Relaxed point defects in Al3CuTeS4 (C2)

Each is one defect in a periodic cell, named by the atoms that it adds and removes. Nearby atoms may have rearranged, and its site needn't be the most stable one. Unless it was free, the lattice is the bulk crystal's, which may come from another functional.

One S vacancy (Al24Cu8S31Te8, charge +2), loosely relaxed in r2SCAN:
71
Lattice="0 -10.9773 0 0.172 -5.4887 -10.7657 13.3295 -2.7443 -0.1483" pbc="T T T"
Al 13.478 -13.934 -10.908
Al 10.495 -16.4 -10.772
Cu 5.612 -10.909 -10.801
Al 10.527 -10.884 -10.792
Cu 8.013 -13.641 -10.728
Al 0.225 -5.668 -10.698
S 12.101 -15.152 -9.558
S 12.142 -9.657 -9.556
S 6.754 -15.133 -9.487
S 4.19 -12.258 -9.534
S 6.851 -9.486 -9.451
S 4.21 -6.833 -9.53
S 9.32 -12.167 -9.446
S 9.336 -6.745 -9.447
Te 1.772 -9.81 -9.291
Te 1.893 -15.271 -9.169
Al 6.122 -13.108 -8.883
Al 13.423 -16.461 -8.235
Al 13.441 -10.98 -8.215
Al 5.502 -8.142 -8.213
Al 8.1 -16.383 -8.119
Al 8.144 -10.769 -8.089
Te 11.714 -12.528 -7.026
Te 11.792 -7.069 -7.003
S 6.83 -12.24 -6.946
S 4.239 -9.467 -6.89
S 6.742 -6.761 -6.906
S 9.349 -15.058 -6.792
S 1.383 -12.324 -6.737
S 9.362 -9.484 -6.717
S 1.452 -6.934 -6.725
Cu 5.533 -10.828 -5.576
Al 13.298 -13.848 -5.509
Cu 8.083 -13.636 -5.474
Al 13.381 -8.472 -5.539
Al 3.055 -8.199 -5.536
Al 10.416 -10.888 -5.366
Cu 7.964 -8.094 -5.43
Al 10.412 -5.427 -5.39
Al 2.597 -13.359 -5.159
Cu 5.802 -5.852 -5.099
S 4.338 -12.415 -4.351
S 12.012 -15.166 -4.166
S 12.049 -9.685 -4.151
S 9.246 -12.216 -4.057
S 6.725 -9.525 -4.067
S 4.091 -6.865 -4.088
S 9.248 -6.74 -4.061
S 6.76 -4.056 -4.105
Te 1.708 -9.848 -3.904
Te 1.684 -4.365 -3.836
Al 5.42 -8.179 -2.787
Al 13.298 -5.473 -2.767
Al 5.458 -2.728 -2.798
Al 7.973 -10.89 -2.735
Al 0.042 -8.253 -2.67
Al 8.004 -5.4 -2.736
Te 11.724 -12.566 -1.583
Te 11.655 -7.094 -1.62
S 6.662 -12.286 -1.512
S 4.144 -9.489 -1.465
S 6.674 -6.784 -1.485
S 4.172 -4.012 -1.467
S 9.207 -9.554 -1.359
S 1.361 -6.926 -1.353
S 9.26 -4.065 -1.41
S 1.364 -1.445 -1.329
Cu 5.308 -10.995 -0.155
Al 2.974 -8.165 -0.158
Al 2.977 -2.705 -0.143
Cu 7.959 -2.647 -0.1

One S vacancy (Al24Cu8S31Te8, charge -2), loosely relaxed in r2SCAN:
71
Lattice="0 -10.9773 0 0.172 -5.4887 -10.7657 13.3295 -2.7443 -0.1483" pbc="T T T"
Cu 5.546 -16.374 -10.82
Cu 8.089 -13.647 -10.819
Cu 5.558 -10.905 -10.811
Al 10.535 -10.922 -10.752
Cu 8.141 -8.171 -10.813
Al 0.179 -5.64 -10.728
S 11.95 -15.085 -9.716
S 12.141 -9.672 -9.565
S 4.237 -12.315 -9.519
S 4.219 -6.812 -9.502
S 9.326 -6.687 -9.472
S 6.785 -14.983 -9.388
S 9.316 -12.214 -9.446
S 6.822 -9.502 -9.417
Te 1.756 -9.872 -9.265
Te 1.664 -15.135 -9.19
Al 13.418 -10.992 -8.166
Al 5.517 -8.117 -8.163
Al 8.073 -16.351 -8.106
Al 13.264 -16.122 -8.105
Al 5.466 -13.613 -8.113
Al 8.064 -10.893 -8.103
Te 11.765 -7.121 -7.053
Te 11.904 -12.599 -6.937
S 9.361 -15.071 -6.755
S 6.76 -12.248 -6.836
S 9.322 -9.588 -6.754
S 4.262 -9.448 -6.847
S 1.474 -6.899 -6.759
S 6.747 -6.728 -6.845
S 4.164 -14.777 -6.707
Al 0.68 -11.99 -5.861
Cu 8.043 -13.656 -5.451
Al 3.028 -8.19 -5.495
Cu 8.032 -8.132 -5.461
Cu 5.427 -5.335 -5.471
Al 2.943 -13.327 -5.412
Al 10.501 -10.964 -5.449
Cu 5.455 -10.892 -5.44
Al 0.104 -5.663 -5.39
Al 10.523 -5.447 -5.408
S 12.275 -15.228 -4.388
S 12.047 -9.655 -4.193
S 4.171 -6.823 -4.163
S 9.237 -12.191 -4.089
Te 1.68 -9.882 -4.054
S 6.721 -9.477 -4.059
S 9.258 -6.7 -4.08
S 4.269 -12.239 -3.975
S 6.745 -4.022 -4.026
Te 1.75 -4.359 -3.861
Al 7.954 -10.878 -2.774
Al 0.084 -8.289 -2.812
Al 5.395 -8.138 -2.786
Al 7.984 -5.41 -2.737
Al 0.084 -2.738 -2.724
Al 5.479 -2.647 -2.734
Te 11.716 -12.6 -1.701
Te 11.704 -7.021 -1.662
S 6.661 -6.767 -1.474
S 6.718 -12.242 -1.428
S 4.142 -9.457 -1.432
S 9.196 -9.55 -1.439
S 1.339 -6.968 -1.374
S 9.251 -4.105 -1.372
S 4.186 -3.971 -1.418
S 1.372 -1.433 -1.301
Al 13.279 -8.461 -0.202
Al 10.311 -10.923 -0.117
Al 2.927 -8.179 -0.101
Al 2.961 -2.694 -0.099

One S vacancy (Al24Cu8S31Te8, charge +1, atomic moments summing to 0.4 μB), loosely relaxed in r2SCAN:
71
Lattice="0 -10.9773 0 0.172 -5.4887 -10.7657 13.3295 -2.7443 -0.1483" pbc="T T T"
Al 10.516 -16.392 -10.783
Cu 5.615 -10.935 -10.788
Al 10.554 -10.902 -10.826
Cu 8.021 -13.643 -10.737
Al 0.232 -5.677 -10.691
S 12.109 -15.142 -9.573
S 12.131 -9.657 -9.556
S 6.754 -15.134 -9.499
S 4.182 -12.275 -9.537
S 9.335 -12.171 -9.467
S 6.856 -9.497 -9.452
S 4.228 -6.842 -9.52
S 9.342 -6.733 -9.463
Te 1.777 -9.819 -9.28
Te 1.891 -15.27 -9.155
Al 6.119 -13.109 -8.889
Al 13.429 -16.441 -8.216
Al 13.425 -10.99 -8.218
Al 5.509 -8.156 -8.206
Al 8.097 -16.385 -8.133
Al 8.156 -10.784 -8.101
Te 11.73 -12.537 -7.003
S 6.826 -12.237 -6.958
Te 11.784 -7.062 -7.003
S 4.249 -9.473 -6.882
S 6.754 -6.769 -6.914
S 9.327 -15.062 -6.799
S 1.382 -12.324 -6.762
S 9.358 -9.494 -6.724
S 1.437 -6.95 -6.737
Cu 5.508 -10.854 -5.553
Al 13.32 -13.924 -5.503
Cu 8.06 -13.638 -5.477
Al 13.388 -8.464 -5.535
Al 3.05 -8.194 -5.548
Al 10.42 -10.898 -5.375
Cu 7.967 -8.109 -5.433
Al 10.399 -5.43 -5.396
Cu 5.834 -5.85 -5.101
Al 2.261 -13.059 -4.748
S 4.323 -12.453 -4.357
S 11.939 -15.149 -4.172
S 12.029 -9.683 -4.161
S 9.237 -12.218 -4.067
S 6.728 -9.539 -4.066
S 4.126 -6.884 -4.102
S 9.242 -6.75 -4.064
S 6.76 -4.056 -4.088
Te 1.69 -9.804 -3.923
Te 1.753 -4.482 -3.869
Al 13.359 -10.979 -2.82
Al 5.424 -8.199 -2.788
Al 0.135 -2.664 -2.806
Al 5.427 -2.705 -2.816
Al 7.974 -10.897 -2.732
Al 8.005 -5.407 -2.74
Te 11.748 -7.004 -1.666
Te 11.727 -12.575 -1.583
S 6.671 -12.299 -1.51
S 4.144 -9.502 -1.467
S 6.672 -6.793 -1.491
S 9.22 -9.555 -1.373
S 9.251 -4.073 -1.409
S 4.188 -4.004 -1.447
S 1.362 -6.945 -1.332
S 1.396 -1.43 -1.297
Cu 5.314 -11.006 -0.163
Al 13.304 -8.422 -0.167
Al 2.964 -8.193 -0.152
Al 2.974 -2.703 -0.132
Cu 7.963 -2.652 -0.097

One S vacancy (Al24Cu8S31Te8, charge -1, atomic moments summing to 0.4 μB), loosely relaxed in r2SCAN:
71
Lattice="0 -10.9773 0 0.172 -5.4887 -10.7657 13.3295 -2.7443 -0.1483" pbc="T T T"
Al 10.497 -16.406 -10.841
Cu 8.1 -13.643 -10.823
Cu 5.557 -10.888 -10.821
Al 10.517 -10.917 -10.758
Cu 8.134 -8.157 -10.826
Al 0.175 -5.64 -10.697
S 12.024 -15.112 -9.664
S 4.244 -12.3 -9.525
S 12.133 -9.683 -9.549
S 4.223 -6.806 -9.5
S 9.324 -6.696 -9.461
S 6.792 -14.986 -9.405
S 9.326 -12.218 -9.438
S 6.831 -9.498 -9.424
Te 1.771 -9.888 -9.273
Te 1.708 -15.135 -9.183
Al 13.433 -11.01 -8.187
Al 5.523 -8.119 -8.172
Al 8.07 -16.35 -8.109
Al 13.351 -16.17 -8.073
Al 5.49 -13.602 -8.14
Al 8.077 -10.882 -8.109
Te 11.893 -12.63 -6.961
Te 11.782 -7.072 -7.036
S 4.266 -9.461 -6.865
S 9.352 -15.061 -6.755
S 4.183 -14.808 -6.753
S 6.769 -12.242 -6.846
S 9.36 -9.589 -6.755
S 1.465 -6.92 -6.75
S 6.749 -6.734 -6.845
Al 0.489 -11.783 -5.799
Cu 5.465 -10.889 -5.453
Al 3.048 -8.197 -5.519
Cu 8.04 -8.142 -5.472
Cu 5.424 -5.361 -5.473
Cu 8.038 -13.65 -5.447
Al 2.979 -13.419 -5.446
Al 10.49 -10.976 -5.424
Al 0.098 -5.673 -5.397
Al 10.48 -5.431 -5.387
S 12.203 -15.194 -4.325
S 12.067 -9.683 -4.199
S 4.143 -6.828 -4.158
S 9.24 -12.206 -4.07
Te 1.698 -9.917 -4.062
S 6.725 -9.482 -4.06
S 9.244 -6.706 -4.07
S 4.23 -12.245 -4.03
S 6.729 -4.022 -4.038
Te 1.741 -4.3 -3.9
Al 7.962 -10.872 -2.761
Al 0.078 -8.318 -2.794
Al 5.399 -8.137 -2.789
Al 5.459 -2.645 -2.753
Al 7.97 -5.404 -2.732
Al 0.059 -2.717 -2.691
Te 11.713 -12.601 -1.664
Te 11.695 -7.031 -1.652
S 4.135 -9.466 -1.454
S 6.656 -6.768 -1.471
S 6.697 -12.238 -1.447
S 9.218 -9.554 -1.419
S 1.354 -6.974 -1.396
S 9.248 -4.094 -1.382
S 4.168 -3.965 -1.433
S 1.364 -1.426 -1.281
Al 13.294 -8.47 -0.211
Cu 5.371 -10.882 -0.064
Al 2.954 -8.167 -0.118
Al 2.971 -2.687 -0.096

One Te vacancy (Al24Cu8S32Te7, charge -2), loosely relaxed in r2SCAN:
71
Lattice="0 -10.9773 0 0.172 -5.4887 -10.7657 13.3295 -2.7443 -0.1483" pbc="T T T"
Cu 8.121 -8.108 -10.851
Al 10.591 -16.417 -10.83
Cu 5.479 -16.331 -10.819
Cu 8.089 -13.646 -10.84
Al 10.491 -10.919 -10.762
Al 2.925 -13.556 -10.542
Al 0.18 -5.461 -10.35
S 12.354 -15.388 -9.677
S 4.37 -12.203 -9.477
S 12.038 -9.724 -9.507
S 4.179 -6.748 -9.462
S 9.355 -6.693 -9.476
S 6.822 -14.999 -9.414
S 9.273 -12.204 -9.445
S 6.837 -9.448 -9.413
Te 1.774 -9.809 -9.296
Al 0.826 -14.207 -9.037
Al 5.516 -13.609 -8.162
Al 13.417 -10.989 -8.214
Al 5.498 -8.085 -8.174
Al 8.093 -16.368 -8.12
Al 8.043 -10.865 -8.091
Te 11.973 -7.019 -7.094
Te 11.805 -12.626 -7.009
S 4.187 -14.976 -6.925
S 1.516 -12.562 -6.876
S 4.259 -9.439 -6.855
S 6.772 -12.258 -6.82
S 1.44 -6.909 -6.753
S 6.769 -6.749 -6.85
S 9.357 -15.089 -6.745
S 9.319 -9.577 -6.729
Al 3.027 -13.638 -5.582
Al 0.181 -11.359 -5.525
Cu 5.463 -10.87 -5.453
Al 13.399 -8.388 -5.534
Al 3.033 -8.167 -5.535
Al 10.551 -5.508 -5.47
Cu 5.427 -5.386 -5.487
Cu 8.043 -13.664 -5.44
Al 10.445 -10.943 -5.394
Cu 7.984 -8.172 -5.407
S 12.089 -15.162 -4.21
S 4.168 -12.334 -4.177
S 12.06 -9.705 -4.203
S 4.127 -6.828 -4.146
S 9.262 -6.718 -4.106
S 6.703 -4.023 -4.05
S 9.214 -12.192 -4.046
Te 1.705 -9.864 -3.973
S 6.644 -9.479 -3.973
Te 1.711 -4.263 -3.858
Al 7.979 -5.41 -2.773
Al 5.414 -2.627 -2.786
Al 7.951 -10.851 -2.715
Al 0.064 -8.258 -2.705
Al 5.293 -8.135 -2.677
Al 0.073 -2.637 -2.6
Te 11.744 -12.621 -1.648
Te 11.701 -7.03 -1.628
S 6.633 -12.211 -1.456
S 1.384 -6.869 -1.462
S 6.659 -6.751 -1.485
S 9.253 -9.557 -1.379
S 9.218 -4.094 -1.39
S 4.157 -3.897 -1.405
S 3.988 -9.338 -1.248
S 1.292 -1.316 -1.16
Al 0.009 -5.727 -0.065
Cu 5.439 -5.339 -0.085
Al 2.924 -2.593 -0.1

One Te vacancy (Al24Cu8S32Te7, charge -1, atomic moments summing to 0.4 μB), loosely relaxed in r2SCAN:
71
Lattice="0 -10.9773 0 0.172 -5.4887 -10.7657 13.3295 -2.7443 -0.1483" pbc="T T T"
Cu 5.493 -16.35 -10.812
Al 10.562 -16.398 -10.802
Cu 8.103 -13.637 -10.832
Al 10.499 -10.89 -10.768
Cu 8.112 -8.122 -10.84
Al 2.944 -13.615 -10.632
Al 0.229 -5.461 -10.428
S 12.295 -15.317 -9.631
S 4.294 -12.259 -9.485
S 9.293 -12.186 -9.45
S 12.092 -9.685 -9.53
S 4.181 -6.749 -9.457
S 9.345 -6.702 -9.468
S 6.823 -14.996 -9.424
S 6.818 -9.472 -9.42
Te 1.785 -9.804 -9.298
Al 0.668 -14.107 -8.758
Al 5.509 -13.633 -8.161
Al 13.437 -10.971 -8.218
Al 5.5 -8.091 -8.172
Al 8.078 -16.372 -8.119
Al 8.044 -10.869 -8.094
Te 11.979 -7.032 -7.133
Te 11.799 -12.594 -7.03
S 4.183 -15.007 -6.931
S 1.522 -12.563 -6.883
S 4.264 -9.45 -6.857
S 9.353 -15.07 -6.77
S 6.762 -12.265 -6.833
S 1.47 -6.898 -6.764
S 6.764 -6.755 -6.845
S 9.319 -9.569 -6.737
Al 3.05 -13.668 -5.577
Al 0.16 -11.328 -5.547
Cu 5.464 -10.88 -5.453
Al 3.056 -8.163 -5.539
Al 10.534 -5.47 -5.479
Cu 5.428 -5.396 -5.475
Cu 8.045 -13.656 -5.439
Al 10.439 -10.933 -5.397
Cu 7.987 -8.173 -5.406
Al 0.095 -5.655 -5.399
S 12.094 -15.154 -4.23
S 4.164 -12.341 -4.181
S 12.067 -9.689 -4.209
S 4.122 -6.829 -4.128
S 9.276 -6.716 -4.122
S 6.711 -4.028 -4.056
S 9.237 -12.196 -4.037
Te 1.704 -9.861 -3.987
S 6.655 -9.492 -3.98
Te 1.708 -4.267 -3.853
Al 7.983 -5.415 -2.775
Al 5.423 -2.634 -2.79
Al 7.958 -10.859 -2.712
Al 0.055 -8.262 -2.717
Al 5.309 -8.145 -2.691
Al 0.068 -2.629 -2.606
Te 11.755 -12.6 -1.6
Te 11.701 -7.02 -1.628
S 6.638 -12.221 -1.455
S 6.657 -6.76 -1.48
S 9.257 -9.55 -1.381
S 1.371 -6.917 -1.395
S 9.218 -4.082 -1.401
S 4.159 -3.911 -1.416
S 3.993 -9.401 -1.286
S 1.332 -1.304 -1.184
Al 13.319 -8.443 -0.192
Cu 5.411 -5.371 -0.064
Al 2.953 -2.599 -0.103

One Te vacancy (Al24Cu8S32Te7, charge -3, atomic moments summing to 0.3 μB), loosely relaxed in r2SCAN:
71
Lattice="0 -10.9773 0 0.172 -5.4887 -10.7657 13.3295 -2.7443 -0.1483" pbc="T T T"
Al 10.63 -16.413 -10.814
Cu 5.489 -16.336 -10.818
Cu 8.096 -13.651 -10.83
Al 10.516 -10.907 -10.751
Cu 8.126 -8.111 -10.826
Al 2.918 -13.672 -10.641
Al 0.267 -5.456 -10.49
S 12.407 -15.476 -9.667
S 12.078 -9.703 -9.556
S 4.328 -12.255 -9.537
S 4.171 -6.757 -9.484
S 9.358 -6.681 -9.474
S 6.814 -14.993 -9.406
S 9.277 -12.196 -9.445
S 6.811 -9.447 -9.411
Te 1.767 -9.82 -9.307
Al 0.994 -14.424 -9.095
Al 5.478 -13.602 -8.179
Al 13.418 -10.964 -8.232
Al 5.481 -8.078 -8.167
Al 8.096 -16.36 -8.12
Al 8.023 -10.871 -8.103
Te 11.817 -12.608 -6.988
Te 11.891 -6.985 -7.047
S 4.169 -14.933 -6.892
S 6.763 -6.739 -6.854
S 1.52 -12.411 -6.757
S 6.75 -12.26 -6.836
S 9.3 -9.584 -6.758
S 4.251 -9.427 -6.836
S 9.34 -15.094 -6.721
S 1.422 -6.897 -6.738
Al 2.993 -13.572 -5.562
Al 13.358 -8.362 -5.543
Al 3.013 -8.153 -5.518
Cu 5.42 -5.361 -5.495
Cu 8.03 -13.658 -5.442
Al 0.175 -11.305 -5.424
Cu 5.464 -10.871 -5.447
Al 10.447 -10.922 -5.406
Cu 8.009 -8.159 -5.429
Al 10.517 -5.533 -5.431
S 12.056 -15.17 -4.175
S 12.051 -9.708 -4.198
S 4.151 -6.82 -4.153
S 4.184 -12.318 -4.143
S 9.203 -12.177 -4.069
S 9.217 -6.712 -4.056
S 6.679 -9.477 -3.997
S 6.7 -4.014 -4.04
Te 1.685 -9.79 -3.904
Te 1.716 -4.28 -3.896
Al 13.366 -10.966 -2.794
Al 5.42 -2.622 -2.772
Al 7.96 -10.85 -2.714
Al 5.335 -8.132 -2.708
Al 7.959 -5.396 -2.739
Al 0.063 -2.687 -2.638
Te 11.707 -12.618 -1.659
Te 11.702 -7.039 -1.605
S 1.396 -6.825 -1.475
S 6.657 -6.752 -1.467
S 6.654 -12.217 -1.448
S 9.252 -9.569 -1.368
S 9.218 -4.09 -1.373
S 4.168 -3.911 -1.409
S 4.065 -9.381 -1.336
S 1.324 -1.379 -1.256
Al 13.326 -8.52 -0.188
Cu 5.414 -5.356 -0.067
Al 2.913 -2.616 -0.119

One Al vacancy (Al23Cu8S32Te8, charge -3), loosely relaxed in r2SCAN:
71
Lattice="0 -10.9773 0 0.172 -5.4887 -10.7657 13.3295 -2.7443 -0.1483" pbc="T T T"
Al 13.409 -14.039 -10.872
Al 10.573 -16.288 -10.771
Cu 8.117 -13.649 -10.841
Al 10.559 -10.918 -10.778
Cu 8.128 -8.15 -10.822
Al 0.233 -5.612 -10.734
S 12.014 -15.101 -9.587
S 4.252 -12.353 -9.564
S 12.145 -9.664 -9.58
S 9.333 -17.65 -9.503
S 9.33 -12.203 -9.463
S 4.25 -6.83 -9.518
S 6.826 -15.001 -9.422
S 6.824 -9.518 -9.429
Te 1.759 -9.83 -9.298
Te 1.671 -15.188 -9.241
Al 5.486 -13.64 -8.177
Al 5.518 -8.137 -8.179
Al 8.101 -16.373 -8.121
Al 8.071 -10.895 -8.114
Al 0.128 -8.217 -8.072
Te 11.833 -12.576 -6.991
Te 11.922 -6.957 -7.045
S 6.755 -12.264 -6.869
S 6.774 -6.769 -6.87
S 4.26 -14.921 -6.797
S 9.343 -9.583 -6.784
S 4.254 -9.452 -6.842
S 9.335 -15.087 -6.733
S 1.569 -12.375 -6.711
S 1.444 -6.926 -6.712
Al 13.352 -8.358 -5.566
Cu 8.027 -13.657 -5.459
Al 3.015 -13.559 -5.533
Cu 5.46 -10.905 -5.461
Al 3.033 -8.172 -5.515
Cu 8.048 -8.156 -5.46
Al 10.524 -5.53 -5.46
Cu 5.477 -5.403 -5.466
Al 0.183 -11.298 -5.428
Al 10.475 -10.909 -5.407
S 12.055 -15.154 -4.18
S 12.049 -9.668 -4.176
S 4.172 -6.831 -4.158
S 4.197 -12.312 -4.103
S 9.226 -12.19 -4.103
S 6.724 -9.505 -4.069
S 9.247 -6.72 -4.072
S 6.738 -4.029 -4.033
Te 1.69 -9.792 -3.897
Te 1.725 -4.33 -3.887
Al 13.358 -10.965 -2.814
Al 7.969 -10.88 -2.756
Al 5.423 -8.141 -2.792
Al 5.439 -2.651 -2.775
Al 8 -5.407 -2.744
Al 0.059 -2.729 -2.713
Te 11.684 -12.563 -1.644
Te 11.731 -7.048 -1.633
S 6.691 -12.255 -1.473
S 4.183 -9.458 -1.461
S 6.676 -6.762 -1.486
S 9.214 -9.559 -1.438
S 1.365 -6.921 -1.354
S 9.245 -4.094 -1.373
S 4.181 -3.959 -1.43
S 1.371 -1.432 -1.355
Cu 5.382 -10.896 -0.07
Al 2.891 -8.28 -0.076
Cu 5.382 -5.421 -0.064
Al 2.942 -2.671 -0.121

One interstitial S atom (Al24Cu8S33Te8, charge -2), relaxed in r2SCAN:
73
Lattice="0 -10.9773 0 0.172 -5.4887 -10.7657 13.3295 -2.7443 -0.1483" pbc="T T T"
Al 10.474 -11.056 -10.853
Al 13.375 -8.567 -10.884
Cu 8.138 -13.682 -10.843
Al 10.543 -16.334 -10.697
Al 0.332 -11.497 -10.671
S 1.304 -13.46 -10.017
S 11.877 -9.746 -9.651
S 4.384 -6.894 -9.578
S 4.441 -12.156 -9.523
S 9.336 -6.728 -9.453
S 11.923 -15.078 -9.395
S 6.854 -15.017 -9.424
S 9.318 -12.285 -9.435
S 6.927 -9.487 -9.41
Te 1.754 -9.731 -9.255
Te 1.511 -5.335 -8.774
Al 5.577 -13.592 -8.21
Al 5.577 -8.163 -8.156
Al 0.317 -7.792 -8.19
Al 8.104 -16.382 -8.103
Al 0.165 -13.838 -8.135
Al 8.124 -10.909 -8.108
Te 11.958 -12.391 -7.036
S 4.255 -14.896 -6.922
Te 11.783 -7.088 -6.934
S 6.821 -12.271 -6.842
S 4.315 -9.486 -6.811
S 6.789 -6.762 -6.84
S 9.364 -15.066 -6.749
S 1.407 -12.402 -6.742
S 9.349 -9.6 -6.726
S 1.436 -7.231 -6.203
Al 3.064 -13.56 -5.624
Cu 5.535 -10.899 -5.452
Cu 5.464 -5.366 -5.518
Cu 8.078 -13.651 -5.438
Al 0.086 -11.153 -5.364
Al 10.509 -10.946 -5.388
Cu 8.047 -8.162 -5.439
Al 10.451 -5.433 -5.362
Al 3.195 -8.329 -5.301
Al 0.086 -5.705 -5.264
S 12.035 -15.15 -4.151
S 4.211 -12.314 -4.182
S 9.295 -12.237 -4.056
S 12.012 -9.671 -4.092
S 4.291 -6.841 -4.1
S 6.732 -4.022 -4.081
S 6.775 -9.529 -4.021
S 9.251 -6.734 -4.049
Te 1.758 -4.188 -4.006
Te 1.76 -9.966 -3.744
Al 13.36 -5.519 -2.824
Al 7.989 -5.384 -2.768
Al 5.447 -2.649 -2.812
Al 8.03 -10.917 -2.736
Al 0.19 -8.149 -2.7
Al 5.516 -8.146 -2.736
S 1.576 -6.588 -1.801
Te 11.81 -12.42 -1.57
Te 11.817 -7.182 -1.555
S 6.696 -12.263 -1.491
S 6.748 -6.75 -1.459
S 4.191 -3.969 -1.486
S 9.256 -9.589 -1.389
S 4.188 -9.356 -1.356
S 9.272 -4.114 -1.43
S 1.331 -1.502 -1.32
Al 3.087 -7.751 -0.287
Cu 5.434 -10.88 -0.082
Cu 5.51 -5.299 -0.125
Al 2.973 -2.72 -0.112
Cu 8.004 -2.668 -0.114

One interstitial Te atom (Al24Cu8S32Te9, charge -2), loosely relaxed in r2SCAN:
73
Lattice="0 -10.9773 0 0.172 -5.4887 -10.7657 13.3295 -2.7443 -0.1483" pbc="T T T"
Cu 5.579 -16.335 -10.815
Cu 8.116 -13.58 -10.801
Cu 5.562 -10.9 -10.778
Al 0.238 -11.231 -10.658
Al 10.546 -10.886 -10.717
Cu 8.127 -8.104 -10.727
S 12.136 -9.58 -9.574
S 9.435 -17.657 -9.462
S 4.283 -12.319 -9.466
S 4.316 -6.777 -9.49
Te 1.816 -15.34 -9.424
S 6.855 -14.966 -9.421
S 9.339 -12.185 -9.393
S 6.815 -9.502 -9.386
Te 1.825 -9.668 -9.251
Te 12.214 -14.686 -8.498
Al 8.123 -16.341 -8.144
Al 5.545 -13.629 -8.134
Al 8.074 -10.851 -8.063
Al 5.529 -8.116 -8.132
Al 0.15 -8.057 -8.033
Al 0.439 -13.833 -7.828
Te 11.907 -7.174 -6.957
S 6.792 -6.71 -6.879
S 4.316 -14.982 -6.806
S 6.774 -12.242 -6.818
S 4.264 -9.426 -6.803
S 9.287 -15.079 -6.671
Te 11.737 -12.02 -6.723
S 9.233 -9.412 -6.741
S 1.532 -6.825 -6.671
S 1.815 -12.48 -6.62
Al 13.361 -13.977 -5.959
Al 3.232 -13.701 -5.371
Cu 8.024 -13.613 -5.399
Cu 5.446 -10.904 -5.447
Al 3.031 -8.183 -5.445
Cu 7.972 -8.045 -5.382
Al 10.474 -5.499 -5.424
Cu 5.527 -5.406 -5.416
Al 10.355 -10.528 -5.181
Al 0.121 -5.746 -5.231
S 12.168 -15.244 -4.44
S 9.146 -12.04 -4.094
S 6.643 -9.445 -4.081
S 4.173 -6.788 -4.141
S 4.261 -12.306 -4.016
Te 1.529 -9.766 -3.997
S 9.281 -6.728 -4.013
S 6.764 -4.015 -3.996
S 12.05 -9.524 -3.935
Te 1.769 -4.317 -3.816
Al 7.831 -10.813 -2.752
Al 5.378 -8.111 -2.772
Al 7.974 -5.427 -2.704
Al 0.088 -2.66 -2.728
Al 5.486 -2.664 -2.692
Al 13.262 -10.952 -2.521
Te 11.532 -13.039 -2.024
Te 11.797 -6.939 -1.539
S 6.648 -6.767 -1.455
S 6.697 -12.238 -1.408
S 9.106 -9.55 -1.445
S 4.172 -9.468 -1.449
S 1.662 -6.769 -1.394
S 4.199 -3.959 -1.381
S 1.437 -1.399 -1.368
S 9.124 -4.132 -1.275
S 12.309 -10.395 -0.517
Al 10.222 -11.189 -0.449
Al 13.252 -2.921 -0.294
Al 3.014 -8.096 -0.159
Al 3.01 -2.609 -0.093

One interstitial Cu atom (Al24Cu9S32Te8, charge +1), loosely relaxed in r2SCAN:
73
Lattice="0 -10.9773 0 0.172 -5.4887 -10.7657 13.3295 -2.7443 -0.1483" pbc="T T T"
Al 10.467 -16.429 -10.822
Al 10.555 -10.924 -10.79
Cu 8.116 -8.165 -10.841
S 12.076 -15.148 -9.569
S 12.141 -9.675 -9.564
S 6.808 -14.999 -9.463
S 4.244 -12.298 -9.523
S 9.323 -12.247 -9.466
S 4.242 -6.83 -9.526
S 9.322 -6.735 -9.457
S 6.83 -9.534 -9.446
Te 1.79 -15.283 -9.3
Te 1.812 -9.819 -9.284
Cu 10.503 -13.91 -8.388
Al 13.457 -16.464 -8.213
Al 8.01 -16.403 -8.168
Al 5.506 -13.632 -8.189
Al 5.519 -8.155 -8.188
Al 8.036 -10.891 -8.088
Al 0.201 -8.18 -8.097
Te 11.779 -7.072 -7.026
S 4.252 -14.972 -6.869
Te 11.91 -12.438 -6.872
S 6.75 -12.271 -6.854
S 4.246 -9.473 -6.86
S 6.755 -6.776 -6.865
S 9.307 -15.047 -6.81
S 9.35 -9.565 -6.8
S 1.468 -12.421 -6.736
S 1.497 -6.89 -6.731
Al 3.096 -13.671 -5.527
Cu 5.459 -10.894 -5.463
Al 3.099 -8.154 -5.521
Cu 8.038 -8.163 -5.468
Cu 5.469 -5.404 -5.466
Cu 8.022 -13.617 -5.444
Al 0.099 -5.682 -5.386
Al 10.462 -5.415 -5.414
Al 0.166 -11.204 -5.331
Al 10.391 -10.833 -5.328
S 12.055 -15.154 -4.194
S 12.05 -9.63 -4.161
S 4.162 -12.313 -4.148
S 9.24 -12.206 -4.066
S 6.73 -9.507 -4.074
S 4.169 -6.806 -4.138
S 9.242 -6.695 -4.111
S 6.746 -4.019 -4.071
Te 1.761 -9.793 -3.866
Te 1.721 -4.323 -3.901
Al 5.439 -8.13 -2.802
Al 5.435 -2.657 -2.804
Al 7.94 -10.892 -2.748
Al 0.044 -8.224 -2.691
Al 7.981 -5.39 -2.747
Al 0.046 -2.75 -2.692
Te 11.677 -7.08 -1.652
Te 11.689 -12.56 -1.644
S 6.669 -12.268 -1.473
S 4.182 -9.454 -1.463
S 6.69 -6.766 -1.485
S 4.172 -3.993 -1.482
S 9.241 -9.573 -1.428
S 9.254 -4.1 -1.37
S 1.352 -6.924 -1.332
S 1.365 -1.451 -1.347
Al 13.321 -8.406 -0.156
Al 13.327 -2.94 -0.164
Al 3.005 -2.684 -0.155
Cu 5.371 -10.908 -0.082
Al 2.998 -8.151 -0.145
Cu 7.938 -8.182 -0.109
Cu 5.385 -5.416 -0.087
